Relaxed structures from a DFT study of an adlayer of NH3 on Ru(10-15)

They can include metastable forms and reference structures, such as a clean host or a free molecule. Learned potentials proposed many of the starting structures, and made any amorphous part.

A slab (H18N6Ru80), relaxed in rev-vdW-DF2 with the first 40 atoms held:
104
Lattice="12.5651 0 0 -1.1695 10.7792 0 0 0 22.5" pbc="T T F"
Ru 6.883 0.747 6
Ru 6.591 3.442 6
Ru 6.299 6.136 6
Ru 6.006 8.831 6
Ru 0.308 0.034 6.134
Ru 0.016 2.728 6.134
Ru -0.276 5.423 6.134
Ru -0.569 8.118 6.134
Ru 4.544 1.856 6.804
Ru 4.252 4.551 6.804
Ru 3.96 7.246 6.804
Ru 3.667 9.941 6.804
Ru 10.535 1.143 6.937
Ru 10.242 3.838 6.937
Ru 9.95 6.533 6.937
Ru 9.657 9.227 6.937
Ru 2.498 0.271 7.607
Ru 2.205 2.966 7.607
Ru 1.913 5.661 7.607
Ru 1.621 8.355 7.607
Ru 8.196 2.252 7.741
Ru 7.903 4.947 7.741
Ru 7.611 7.642 7.741
Ru 7.318 10.337 7.741
Ru 0.159 1.381 8.411
Ru -0.134 4.075 8.411
Ru -0.426 6.77 8.411
Ru -0.718 9.465 8.411
Ru 6.149 0.667 8.544
Ru 5.857 3.362 8.544
Ru 5.564 6.057 8.544
Ru 5.272 8.752 8.544
Ru 10.385 2.49 9.214
Ru 10.092 5.185 9.214
Ru 9.8 7.88 9.214
Ru 9.508 10.574 9.214
Ru 3.81 1.777 9.348
Ru 3.518 4.471 9.348
Ru 3.225 7.166 9.348
Ru 2.933 9.861 9.348
Ru 8.341 0.899 10.014
Ru 8.047 3.606 10.013
Ru 7.762 6.29 10.009
Ru 7.468 8.996 10.01
Ru 1.768 0.195 10.116
Ru 1.474 2.887 10.115
Ru 1.179 5.584 10.119
Ru 0.89 8.27 10.116
Ru 6.007 2.017 10.788
Ru 5.697 4.706 10.79
Ru 5.418 7.405 10.788
Ru 5.114 10.101 10.79
Ru 11.969 1.315 10.944
Ru 11.687 3.977 10.937
Ru 11.398 6.709 10.941
Ru 11.089 9.368 10.942
Ru 3.932 0.423 11.636
Ru 3.636 3.128 11.643
Ru 3.345 5.807 11.642
Ru 3.048 8.52 11.644
Ru 9.629 2.411 11.703
Ru 9.329 5.101 11.74
Ru 9.049 7.794 11.7
Ru 8.748 10.496 11.745
Ru 1.59 1.534 12.338
Ru 1.268 4.224 12.327
Ru 1.005 6.928 12.344
Ru 0.682 9.621 12.322
Ru 7.546 0.807 12.476
Ru 7.252 3.528 12.476
Ru 6.962 6.206 12.479
Ru 6.665 8.908 12.48
Ru 11.889 2.633 13.13
Ru 11.582 5.347 13.104
Ru 11.291 8.065 13.129
Ru 11.04 10.742 13.079
Ru 4.76 7.335 13.219
Ru 5.295 1.938 13.264
Ru 5.033 4.664 13.279
Ru 4.444 9.996 13.28
H 10.006 1.491 14.608
H 9.203 8.798 14.606
H 2.856 5.262 14.672
H 2.419 8.956 14.69
N 10.503 2.368 14.829
H 9.8 3.118 14.773
H 9.335 7.168 14.779
N 9.874 8.044 14.824
H 3.089 3.637 14.891
N 3.556 4.553 14.944
N 2.973 9.79 14.939
H 2.327 10.59 14.894
N 11.873 5.401 15.303
N 5.936 2.003 15.387
H 6.604 1.231 15.501
H 6.438 2.894 15.494
H -0.065 4.62 15.526
H -0.195 6.281 15.487
H 10.897 2.304 15.774
H 10.244 8.193 15.769
H 3.881 4.742 15.897
H 11.04 5.35 15.899
H 3.337 9.679 15.89
H 5.208 1.934 16.105

A slab (H18N6Ru80), relaxed in rev-vdW-DF2 with the first 40 atoms held:
104
Lattice="12.5651 0 0 -1.1695 10.7792 0 0 0 22.5" pbc="T T F"
Ru 6.883 0.747 6
Ru 6.591 3.442 6
Ru 6.299 6.136 6
Ru 6.006 8.831 6
Ru 0.308 0.034 6.134
Ru 0.016 2.728 6.134
Ru -0.276 5.423 6.134
Ru -0.569 8.118 6.134
Ru 4.544 1.856 6.804
Ru 4.252 4.551 6.804
Ru 3.96 7.246 6.804
Ru 3.667 9.941 6.804
Ru 10.535 1.143 6.937
Ru 10.242 3.838 6.937
Ru 9.95 6.533 6.937
Ru 9.657 9.227 6.937
Ru 2.498 0.271 7.607
Ru 2.205 2.966 7.607
Ru 1.913 5.661 7.607
Ru 1.621 8.355 7.607
Ru 8.196 2.252 7.741
Ru 7.903 4.947 7.741
Ru 7.611 7.642 7.741
Ru 7.318 10.337 7.741
Ru 0.159 1.381 8.411
Ru -0.134 4.075 8.411
Ru -0.426 6.77 8.411
Ru -0.718 9.465 8.411
Ru 6.149 0.667 8.544
Ru 5.857 3.362 8.544
Ru 5.564 6.057 8.544
Ru 5.272 8.752 8.544
Ru 10.385 2.49 9.214
Ru 10.092 5.185 9.214
Ru 9.8 7.88 9.214
Ru 9.508 10.574 9.214
Ru 3.81 1.777 9.348
Ru 3.518 4.471 9.348
Ru 3.225 7.166 9.348
Ru 2.933 9.861 9.348
Ru 8.34 0.909 10.012
Ru 8.048 3.596 10.014
Ru 7.761 6.299 10.009
Ru 7.469 8.986 10.01
Ru 1.769 0.193 10.116
Ru 1.474 2.883 10.116
Ru 1.182 5.588 10.116
Ru 0.885 8.271 10.119
Ru 6.008 2.016 10.786
Ru 5.696 4.707 10.793
Ru 5.42 7.404 10.785
Ru 5.109 10.099 10.793
Ru 11.972 1.284 10.944
Ru 11.669 4.006 10.941
Ru 11.403 6.675 10.941
Ru 11.1 9.4 10.938
Ru 3.932 0.416 11.645
Ru 3.638 3.128 11.636
Ru 3.344 5.803 11.646
Ru 3.049 8.523 11.641
Ru 9.636 2.408 11.74
Ru 9.326 5.104 11.708
Ru 9.051 7.798 11.731
Ru 8.742 10.49 11.707
Ru 1.589 1.535 12.34
Ru 1.267 4.226 12.322
Ru 1.004 6.919 12.346
Ru 0.684 9.624 12.328
Ru 7.547 0.809 12.475
Ru 7.25 3.526 12.475
Ru 6.961 6.21 12.48
Ru 6.67 8.902 12.478
Ru 11.919 2.656 13.078
Ru 11.588 5.325 13.13
Ru 11.294 8.043 13.104
Ru 11.002 10.756 13.13
Ru 4.758 7.333 13.215
Ru 5.295 1.939 13.262
Ru 5.027 4.665 13.283
Ru 4.457 10 13.283
H 10.07 0.67 14.584
H 9.727 4.159 14.614
H 2.82 5.242 14.684
H 2.457 8.943 14.671
N 10.213 5.042 14.834
H 9.494 5.778 14.791
H 9.08 9.829 14.815
N 9.592 10.723 14.831
H 3.081 3.627 14.888
N 3.54 4.547 14.937
N 2.985 9.788 14.942
H 2.329 10.58 14.882
N 11.585 8.062 15.304
N 5.942 2.011 15.384
H 6.639 1.263 15.482
H 6.411 2.917 15.504
H -0.295 7.32 15.49
H -0.548 8.967 15.525
H 11.129 0.135 15.769
H 10.613 4.979 15.776
H 3.865 4.734 15.89
H 10.763 7.924 15.901
H 3.339 9.679 15.897
H 5.221 1.902 16.104

A slab (H18N6Ru80), relaxed in rev-vdW-DF2 with the first 40 atoms held:
104
Lattice="12.5651 0 0 -1.1695 10.7792 0 0 0 22.5" pbc="T T F"
Ru 6.883 0.747 6
Ru 6.591 3.442 6
Ru 6.299 6.136 6
Ru 6.006 8.831 6
Ru 0.308 0.034 6.134
Ru 0.016 2.728 6.134
Ru -0.276 5.423 6.134
Ru -0.569 8.118 6.134
Ru 4.544 1.856 6.804
Ru 4.252 4.551 6.804
Ru 3.96 7.246 6.804
Ru 3.667 9.941 6.804
Ru 10.535 1.143 6.937
Ru 10.242 3.838 6.937
Ru 9.95 6.533 6.937
Ru 9.657 9.227 6.937
Ru 2.498 0.271 7.607
Ru 2.205 2.966 7.607
Ru 1.913 5.661 7.607
Ru 1.621 8.355 7.607
Ru 8.196 2.252 7.741
Ru 7.903 4.947 7.741
Ru 7.611 7.642 7.741
Ru 7.318 10.337 7.741
Ru 0.159 1.381 8.411
Ru -0.134 4.075 8.411
Ru -0.426 6.77 8.411
Ru -0.718 9.465 8.411
Ru 6.149 0.667 8.544
Ru 5.857 3.362 8.544
Ru 5.564 6.057 8.544
Ru 5.272 8.752 8.544
Ru 10.385 2.49 9.214
Ru 10.092 5.185 9.214
Ru 9.8 7.88 9.214
Ru 9.508 10.574 9.214
Ru 3.81 1.777 9.348
Ru 3.518 4.471 9.348
Ru 3.225 7.166 9.348
Ru 2.933 9.861 9.348
Ru 8.346 0.9 10.009
Ru 8.053 3.606 10.009
Ru 7.756 6.289 10.014
Ru 7.462 8.996 10.014
Ru 1.767 0.195 10.116
Ru 1.474 2.886 10.116
Ru 1.179 5.583 10.119
Ru 0.89 8.27 10.115
Ru 6.005 2.017 10.788
Ru 5.697 4.71 10.789
Ru 5.42 7.405 10.789
Ru 5.114 10.097 10.79
Ru 11.97 1.315 10.942
Ru 11.688 3.977 10.938
Ru 11.397 6.709 10.942
Ru 11.087 9.368 10.942
Ru 3.931 0.419 11.638
Ru 3.634 3.132 11.645
Ru 3.347 5.811 11.64
Ru 3.05 8.515 11.642
Ru 9.632 2.412 11.7
Ru 9.329 5.106 11.74
Ru 9.045 7.794 11.704
Ru 8.748 10.492 11.745
Ru 1.586 1.533 12.339
Ru 1.268 4.227 12.328
Ru 1.009 6.929 12.343
Ru 0.681 9.617 12.322
Ru 7.545 0.816 12.48
Ru 7.254 3.519 12.479
Ru 6.963 6.197 12.475
Ru 6.664 8.917 12.477
Ru 11.88 2.632 13.129
Ru 11.584 5.347 13.105
Ru 11.3 8.065 13.13
Ru 11.038 10.742 13.079
Ru 5.346 1.944 13.218
Ru 5.039 4.606 13.279
Ru 4.709 7.33 13.266
Ru 4.437 10.057 13.279
H 9.982 1.497 14.605
H 9.22 8.794 14.611
H 3.004 3.584 14.688
H 2.241 10.649 14.709
N 10.492 2.366 14.827
H 9.792 3.12 14.79
H 9.357 7.159 14.77
N 9.889 8.039 14.829
N 3.579 4.4 14.95
H 2.967 5.226 14.9
H 2.492 9.027 14.875
N 2.957 9.943 14.94
N 11.891 5.39 15.302
N 5.368 7.405 15.385
H -0.05 4.603 15.514
H -0.17 6.265 15.483
H 6.039 6.634 15.489
H 5.868 8.296 15.486
H 10.889 2.286 15.769
H 10.262 8.18 15.774
H 3.943 4.272 15.899
H 11.064 5.34 15.907
H 3.293 10.107 15.894
H 4.649 7.333 16.113

A slab (H18N6Ru80), relaxed in rev-vdW-DF2 with the first 40 atoms held:
104
Lattice="12.5651 0 0 -1.1695 10.7792 0 0 0 22.5" pbc="T T F"
Ru 6.883 0.747 6
Ru 6.591 3.442 6
Ru 6.299 6.136 6
Ru 6.006 8.831 6
Ru 0.308 0.034 6.134
Ru 0.016 2.728 6.134
Ru -0.276 5.423 6.134
Ru -0.569 8.118 6.134
Ru 4.544 1.856 6.804
Ru 4.252 4.551 6.804
Ru 3.96 7.246 6.804
Ru 3.667 9.941 6.804
Ru 10.535 1.143 6.937
Ru 10.242 3.838 6.937
Ru 9.95 6.533 6.937
Ru 9.657 9.227 6.937
Ru 2.498 0.271 7.607
Ru 2.205 2.966 7.607
Ru 1.913 5.661 7.607
Ru 1.621 8.355 7.607
Ru 8.196 2.252 7.741
Ru 7.903 4.947 7.741
Ru 7.611 7.642 7.741
Ru 7.318 10.337 7.741
Ru 0.159 1.381 8.411
Ru -0.134 4.075 8.411
Ru -0.426 6.77 8.411
Ru -0.718 9.465 8.411
Ru 6.149 0.667 8.544
Ru 5.857 3.362 8.544
Ru 5.564 6.057 8.544
Ru 5.272 8.752 8.544
Ru 10.385 2.49 9.214
Ru 10.092 5.185 9.214
Ru 9.8 7.88 9.214
Ru 9.508 10.574 9.214
Ru 3.81 1.777 9.348
Ru 3.518 4.471 9.348
Ru 3.225 7.166 9.348
Ru 2.933 9.861 9.348
Ru 8.343 0.91 10.013
Ru 8.052 3.595 10.014
Ru 7.758 6.3 10.013
Ru 7.467 8.985 10.014
Ru 1.77 0.196 10.113
Ru 1.473 2.883 10.119
Ru 1.185 5.585 10.113
Ru 0.889 8.272 10.119
Ru 6.011 2.016 10.784
Ru 5.69 4.708 10.79
Ru 5.426 7.406 10.784
Ru 5.105 10.098 10.791
Ru 11.978 1.284 10.94
Ru 11.672 4.008 10.938
Ru 11.393 6.673 10.94
Ru 11.087 9.398 10.938
Ru 3.932 0.412 11.642
Ru 3.635 3.134 11.634
Ru 3.348 5.802 11.642
Ru 3.05 8.523 11.634
Ru 9.639 2.408 11.737
Ru 9.326 5.102 11.719
Ru 9.054 7.798 11.737
Ru 8.742 10.492 11.719
Ru 1.589 1.535 12.343
Ru 1.259 4.229 12.326
Ru 1.004 6.924 12.343
Ru 0.674 9.618 12.326
Ru 7.55 0.807 12.475
Ru 7.254 3.528 12.473
Ru 6.965 6.196 12.475
Ru 6.669 8.918 12.473
Ru 11.91 2.655 13.076
Ru 11.596 5.347 13.134
Ru 11.325 8.045 13.076
Ru 11.011 10.737 13.134
Ru 5.3 1.939 13.253
Ru 5.026 4.634 13.275
Ru 4.715 7.328 13.253
Ru 4.441 10.024 13.275
H 10.12 0.49 14.736
H 2.999 3.588 14.73
H 2.825 5.224 14.734
H 2.414 8.977 14.73
H 2.241 10.614 14.734
H 9.838 4.271 14.843
H 9.554 5.901 14.757
N 3.503 4.468 14.917
N 10.291 5.193 14.883
H 9.281 9.65 14.869
N 2.918 9.858 14.917
N 9.707 10.586 14.884
N 5.96 2.009 15.373
N 5.374 7.398 15.373
H 6.637 1.242 15.474
H 6.455 2.904 15.478
H 6.051 6.631 15.475
H 5.869 8.293 15.479
H 10.753 5.322 15.788
H 10.163 10.754 15.786
H 3.784 4.496 15.903
H 3.199 9.885 15.903
H 5.239 1.928 16.097
H 4.652 7.317 16.097

A slab (H24N8Ru80), relaxed in rev-vdW-DF2 with the first 40 atoms held:
112
Lattice="12.5651 0 0 -1.1695 10.7792 0 0 0 22.5" pbc="T T F"
Ru 6.883 0.747 6
Ru 6.591 3.442 6
Ru 6.299 6.136 6
Ru 6.006 8.831 6
Ru 0.308 0.034 6.134
Ru 0.016 2.728 6.134
Ru -0.276 5.423 6.134
Ru -0.569 8.118 6.134
Ru 4.544 1.856 6.804
Ru 4.252 4.551 6.804
Ru 3.96 7.246 6.804
Ru 3.667 9.941 6.804
Ru 10.535 1.143 6.937
Ru 10.242 3.838 6.937
Ru 9.95 6.533 6.937
Ru 9.657 9.227 6.937
Ru 2.498 0.271 7.607
Ru 2.205 2.966 7.607
Ru 1.913 5.661 7.607
Ru 1.621 8.355 7.607
Ru 8.196 2.252 7.741
Ru 7.903 4.947 7.741
Ru 7.611 7.642 7.741
Ru 7.318 10.337 7.741
Ru 0.159 1.381 8.411
Ru -0.134 4.075 8.411
Ru -0.426 6.77 8.411
Ru -0.718 9.465 8.411
Ru 6.149 0.667 8.544
Ru 5.857 3.362 8.544
Ru 5.564 6.057 8.544
Ru 5.272 8.752 8.544
Ru 10.385 2.49 9.214
Ru 10.092 5.185 9.214
Ru 9.8 7.88 9.214
Ru 9.508 10.574 9.214
Ru 3.81 1.777 9.348
Ru 3.518 4.471 9.348
Ru 3.225 7.166 9.348
Ru 2.933 9.861 9.348
Ru 8.341 0.909 10.011
Ru 8.049 3.596 10.012
Ru 7.756 6.299 10.011
Ru 7.464 8.986 10.012
Ru 1.766 0.195 10.121
Ru 1.471 2.883 10.117
Ru 1.181 5.585 10.121
Ru 0.886 8.273 10.117
Ru 6.011 2.016 10.783
Ru 5.693 4.708 10.789
Ru 5.427 7.406 10.783
Ru 5.108 10.098 10.789
Ru 11.985 1.287 10.945
Ru 11.68 4.006 10.941
Ru 11.4 6.676 10.945
Ru 11.095 9.396 10.941
Ru 3.929 0.41 11.643
Ru 3.635 3.135 11.637
Ru 3.344 5.8 11.643
Ru 3.05 8.525 11.637
Ru 9.634 2.408 11.734
Ru 9.32 5.101 11.704
Ru 9.049 7.797 11.734
Ru 8.735 10.491 11.704
Ru 1.597 1.533 12.345
Ru 1.267 4.231 12.328
Ru 1.012 6.922 12.345
Ru 0.682 9.62 12.328
Ru 7.55 0.814 12.476
Ru 7.256 3.521 12.476
Ru 6.965 6.204 12.476
Ru 6.671 8.911 12.476
Ru 11.883 2.652 13.105
Ru 11.58 5.344 13.125
Ru 11.298 8.042 13.105
Ru 10.995 10.733 13.125
Ru 5.295 1.938 13.254
Ru 5.031 4.638 13.273
Ru 4.71 7.328 13.254
Ru 4.446 10.028 13.273
H 10.017 0.53 14.623
H 9.627 4.292 14.633
H 9.432 5.92 14.623
H 9.042 9.681 14.633
H 3.057 3.567 14.738
H 2.828 5.205 14.731
H 2.473 8.957 14.739
H 2.243 10.595 14.731
N 10.129 5.178 14.803
N 9.544 10.568 14.803
N 3.523 4.468 14.931
N 2.939 9.858 14.931
N 12.231 2.677 15.305
N 11.647 8.067 15.305
N 5.959 2.009 15.375
N 5.374 7.399 15.375
H 6.631 1.237 15.473
H 0.352 1.929 15.465
H 6.46 2.901 15.473
H 0.114 3.58 15.502
H 6.051 6.63 15.47
H -0.232 7.319 15.464
H 5.87 8.294 15.476
H -0.471 8.97 15.502
H 10.435 5.221 15.783
H 9.85 10.611 15.783
H 11.432 2.548 15.936
H 3.804 4.512 15.917
H 10.847 7.938 15.936
H 3.22 9.902 15.917
H 5.241 1.935 16.104
H 4.657 7.318 16.104

A slab (H24N8Ru80), relaxed in rev-vdW-DF2 with the first 40 atoms held:
112
Lattice="12.5651 0 0 -1.1695 10.7792 0 0 0 22.5" pbc="T T F"
Ru 6.883 0.747 6
Ru 6.591 3.442 6
Ru 6.299 6.136 6
Ru 6.006 8.831 6
Ru 0.308 0.034 6.134
Ru 0.016 2.728 6.134
Ru -0.276 5.423 6.134
Ru -0.569 8.118 6.134
Ru 4.544 1.856 6.804
Ru 4.252 4.551 6.804
Ru 3.96 7.246 6.804
Ru 3.667 9.941 6.804
Ru 10.535 1.143 6.937
Ru 10.242 3.838 6.937
Ru 9.95 6.533 6.937
Ru 9.657 9.227 6.937
Ru 2.498 0.271 7.607
Ru 2.205 2.966 7.607
Ru 1.913 5.661 7.607
Ru 1.621 8.355 7.607
Ru 8.196 2.252 7.741
Ru 7.903 4.947 7.741
Ru 7.611 7.642 7.741
Ru 7.318 10.337 7.741
Ru 0.159 1.381 8.411
Ru -0.134 4.075 8.411
Ru -0.426 6.77 8.411
Ru -0.718 9.465 8.411
Ru 6.149 0.667 8.544
Ru 5.857 3.362 8.544
Ru 5.564 6.057 8.544
Ru 5.272 8.752 8.544
Ru 10.385 2.49 9.214
Ru 10.092 5.185 9.214
Ru 9.8 7.88 9.214
Ru 9.508 10.574 9.214
Ru 3.81 1.777 9.348
Ru 3.518 4.471 9.348
Ru 3.225 7.166 9.348
Ru 2.933 9.861 9.348
Ru 8.34 0.91 10.012
Ru 8.049 3.596 10.012
Ru 7.755 6.299 10.012
Ru 7.464 8.986 10.012
Ru 1.764 0.189 10.12
Ru 1.473 2.889 10.118
Ru 1.18 5.578 10.12
Ru 0.888 8.278 10.118
Ru 5.988 2.014 10.786
Ru 5.718 4.712 10.787
Ru 5.403 7.403 10.786
Ru 5.133 10.101 10.787
Ru 11.975 1.284 10.94
Ru 11.689 4.012 10.944
Ru 11.39 6.674 10.94
Ru 11.104 9.401 10.944
Ru 3.924 0.439 11.64
Ru 3.639 3.11 11.637
Ru 3.339 5.828 11.641
Ru 3.054 8.5 11.637
Ru 9.617 2.408 11.744
Ru 9.336 5.103 11.695
Ru 9.033 7.798 11.744
Ru 8.751 10.492 11.695
Ru 1.558 1.533 12.327
Ru 1.306 4.232 12.342
Ru 0.973 6.922 12.327
Ru 0.721 9.622 12.342
Ru 7.547 0.834 12.477
Ru 7.258 3.501 12.477
Ru 6.962 6.224 12.477
Ru 6.673 8.891 12.477
Ru 11.878 2.654 13.104
Ru 11.584 5.349 13.126
Ru 11.293 8.043 13.104
Ru 10.999 10.739 13.125
Ru 5.32 1.94 13.27
Ru 5.002 4.635 13.256
Ru 4.735 7.33 13.27
Ru 4.417 10.024 13.256
H 10.022 0.568 14.616
H 9.6 4.324 14.607
H 9.438 5.958 14.616
H 9.016 9.713 14.607
H 3.297 0.913 14.737
H 3.17 2.562 14.745
H 2.713 6.302 14.739
H 2.585 7.951 14.745
N 10.116 5.199 14.794
N 9.532 10.589 14.794
N 3.819 1.782 14.934
N 3.235 7.171 14.934
N 12.203 2.705 15.305
N 11.621 8.095 15.304
N 5.668 4.705 15.376
N 5.083 10.095 15.376
H 6.739 0.216 15.478
H 0.273 1.924 15.508
H 0.137 3.587 15.474
H 6.359 3.948 15.466
H 6.147 5.609 15.482
H -0.308 7.313 15.506
H -0.443 8.976 15.472
H 5.767 9.333 15.47
H 10.415 5.223 15.777
H 9.831 10.614 15.777
H 4.109 1.799 15.918
H 11.386 2.65 15.924
H 3.524 7.19 15.918
H 10.806 8.041 15.925
H 4.953 4.606 16.106
H 4.367 10.007 16.106

A slab (H24N8Ru80), relaxed in rev-vdW-DF2 with the first 40 atoms held:
112
Lattice="12.5651 0 0 -1.1695 10.7792 0 0 0 22.5" pbc="T T F"
Ru 6.883 0.747 6
Ru 6.591 3.442 6
Ru 6.299 6.136 6
Ru 6.006 8.831 6
Ru 0.308 0.034 6.134
Ru 0.016 2.728 6.134
Ru -0.276 5.423 6.134
Ru -0.569 8.118 6.134
Ru 4.544 1.856 6.804
Ru 4.252 4.551 6.804
Ru 3.96 7.246 6.804
Ru 3.667 9.941 6.804
Ru 10.535 1.143 6.937
Ru 10.242 3.838 6.937
Ru 9.95 6.533 6.937
Ru 9.657 9.227 6.937
Ru 2.498 0.271 7.607
Ru 2.205 2.966 7.607
Ru 1.913 5.661 7.607
Ru 1.621 8.355 7.607
Ru 8.196 2.252 7.741
Ru 7.903 4.947 7.741
Ru 7.611 7.642 7.741
Ru 7.318 10.337 7.741
Ru 0.159 1.381 8.411
Ru -0.134 4.075 8.411
Ru -0.426 6.77 8.411
Ru -0.718 9.465 8.411
Ru 6.149 0.667 8.544
Ru 5.857 3.362 8.544
Ru 5.564 6.057 8.544
Ru 5.272 8.752 8.544
Ru 10.385 2.49 9.214
Ru 10.092 5.185 9.214
Ru 9.8 7.88 9.214
Ru 9.508 10.574 9.214
Ru 3.81 1.777 9.348
Ru 3.518 4.471 9.348
Ru 3.225 7.166 9.348
Ru 2.933 9.861 9.348
Ru 8.341 0.909 10.011
Ru 8.049 3.596 10.012
Ru 7.756 6.299 10.011
Ru 7.464 8.986 10.012
Ru 1.766 0.195 10.121
Ru 1.471 2.883 10.117
Ru 1.181 5.585 10.121
Ru 0.886 8.273 10.117
Ru 6.011 2.016 10.783
Ru 5.692 4.708 10.789
Ru 5.427 7.406 10.783
Ru 5.108 10.098 10.789
Ru 11.985 1.287 10.945
Ru 11.68 4.006 10.941
Ru 11.4 6.677 10.945
Ru 11.095 9.396 10.941
Ru 3.929 0.41 11.643
Ru 3.635 3.135 11.637
Ru 3.344 5.8 11.643
Ru 3.05 8.525 11.637
Ru 9.634 2.408 11.734
Ru 9.32 5.101 11.704
Ru 9.049 7.797 11.734
Ru 8.735 10.491 11.704
Ru 1.597 1.532 12.344
Ru 1.267 4.231 12.328
Ru 1.012 6.922 12.345
Ru 0.682 9.621 12.328
Ru 7.55 0.814 12.476
Ru 7.256 3.521 12.476
Ru 6.965 6.203 12.476
Ru 6.671 8.911 12.476
Ru 11.883 2.652 13.105
Ru 11.579 5.343 13.125
Ru 11.298 8.042 13.105
Ru 10.995 10.733 13.126
Ru 5.296 1.938 13.254
Ru 5.031 4.638 13.274
Ru 4.711 7.328 13.253
Ru 4.446 10.027 13.273
H 10.016 0.531 14.622
H 9.624 4.293 14.632
H 9.433 5.921 14.623
H 9.04 9.682 14.632
H 3.06 3.562 14.74
H 2.823 5.198 14.723
H 2.477 8.952 14.745
H 2.24 10.589 14.725
N 10.128 5.179 14.803
N 9.543 10.568 14.802
N 3.521 4.465 14.929
N 2.939 9.857 14.931
N 12.229 2.677 15.305
N 11.644 8.065 15.306
N 5.961 2.011 15.375
N 5.375 7.402 15.374
H 6.634 1.24 15.473
H 0.35 1.929 15.467
H 6.461 2.905 15.471
H 0.111 3.58 15.503
H 6.046 6.629 15.474
H -0.236 7.316 15.466
H 5.878 8.294 15.469
H -0.473 8.968 15.504
H 10.434 5.22 15.783
H 9.848 10.61 15.782
H 11.428 2.547 15.935
H 3.799 4.517 15.915
H 10.843 7.936 15.935
H 3.219 9.91 15.917
H 5.244 1.937 16.104
H 4.656 7.332 16.102

A slab (H24N8Ru80), relaxed in rev-vdW-DF2 with the first 40 atoms held:
112
Lattice="12.5651 0 0 -1.1695 10.7792 0 0 0 22.5" pbc="T T F"
Ru 6.883 0.747 6
Ru 6.591 3.442 6
Ru 6.299 6.136 6
Ru 6.006 8.831 6
Ru 0.308 0.034 6.134
Ru 0.016 2.728 6.134
Ru -0.276 5.423 6.134
Ru -0.569 8.118 6.134
Ru 4.544 1.856 6.804
Ru 4.252 4.551 6.804
Ru 3.96 7.246 6.804
Ru 3.667 9.941 6.804
Ru 10.535 1.143 6.937
Ru 10.242 3.838 6.937
Ru 9.95 6.533 6.937
Ru 9.657 9.227 6.937
Ru 2.498 0.271 7.607
Ru 2.205 2.966 7.607
Ru 1.913 5.661 7.607
Ru 1.621 8.355 7.607
Ru 8.196 2.252 7.741
Ru 7.903 4.947 7.741
Ru 7.611 7.642 7.741
Ru 7.318 10.337 7.741
Ru 0.159 1.381 8.411
Ru -0.134 4.075 8.411
Ru -0.426 6.77 8.411
Ru -0.718 9.465 8.411
Ru 6.149 0.667 8.544
Ru 5.857 3.362 8.544
Ru 5.564 6.057 8.544
Ru 5.272 8.752 8.544
Ru 10.385 2.49 9.214
Ru 10.092 5.185 9.214
Ru 9.8 7.88 9.214
Ru 9.508 10.574 9.214
Ru 3.81 1.777 9.348
Ru 3.518 4.471 9.348
Ru 3.225 7.166 9.348
Ru 2.933 9.861 9.348
Ru 8.341 0.909 10.011
Ru 8.049 3.596 10.012
Ru 7.756 6.299 10.011
Ru 7.464 8.986 10.012
Ru 1.766 0.195 10.12
Ru 1.47 2.883 10.117
Ru 1.181 5.585 10.121
Ru 0.886 8.272 10.117
Ru 6.011 2.016 10.783
Ru 5.693 4.708 10.789
Ru 5.427 7.406 10.783
Ru 5.108 10.098 10.789
Ru 11.984 1.287 10.945
Ru 11.68 4.006 10.941
Ru 11.4 6.676 10.945
Ru 11.095 9.396 10.941
Ru 3.929 0.41 11.643
Ru 3.635 3.135 11.637
Ru 3.344 5.8 11.643
Ru 3.05 8.525 11.637
Ru 9.634 2.408 11.734
Ru 9.32 5.101 11.705
Ru 9.049 7.797 11.733
Ru 8.735 10.491 11.705
Ru 1.597 1.532 12.344
Ru 1.267 4.231 12.327
Ru 1.012 6.922 12.344
Ru 0.682 9.621 12.327
Ru 7.551 0.814 12.476
Ru 7.256 3.522 12.476
Ru 6.966 6.204 12.476
Ru 6.671 8.912 12.475
Ru 11.883 2.653 13.105
Ru 11.58 5.344 13.125
Ru 11.299 8.042 13.106
Ru 10.995 10.733 13.125
Ru 5.296 1.938 13.254
Ru 5.03 4.638 13.274
Ru 4.711 7.327 13.254
Ru 4.446 10.027 13.274
H 10.019 0.532 14.624
H 9.627 4.294 14.633
H 9.437 5.923 14.628
H 9.045 9.683 14.637
H 3.058 3.567 14.736
H 2.828 5.205 14.732
H 2.474 8.956 14.74
H 2.242 10.593 14.729
N 10.131 5.179 14.805
N 9.546 10.57 14.804
N 3.524 4.468 14.931
N 2.938 9.857 14.931
N 12.245 2.679 15.304
N 11.649 8.067 15.305
N 5.961 2.009 15.375
N 5.375 7.399 15.376
H 6.636 1.239 15.471
H 0.369 1.933 15.459
H 6.459 2.903 15.474
H 0.128 3.584 15.494
H 6.05 6.629 15.473
H -0.231 7.318 15.465
H 5.872 8.293 15.474
H -0.466 8.97 15.5
H 10.44 5.217 15.784
H 9.854 10.615 15.784
H 11.451 2.55 15.942
H 3.805 4.511 15.917
H 10.85 7.941 15.937
H 3.219 9.904 15.917
H 5.244 1.931 16.104
H 4.657 7.321 16.104
